Relaxed crystal structures

ZrTi3In2N2 (P3m1), relaxed in r2SCANh:
{"group": "P3m1", "cell": {"a": 3.122, "c": 14.222}, "sites": [["Zr", "1a", 0, 0, 0], ["Ti", "1a", 0, 0, 0.3463], ["Ti", "1b", "1/3", "2/3", 0.4958], ["Ti", "1b", "1/3", "2/3", 0.8293], ["In", "1a", 0, 0, 0.6629], ["In", "1b", "1/3", "2/3", 0.1791], ["N", "1c", "2/3", "1/3", 0.4209], ["N", "1c", "2/3", "1/3", 0.9021]]}
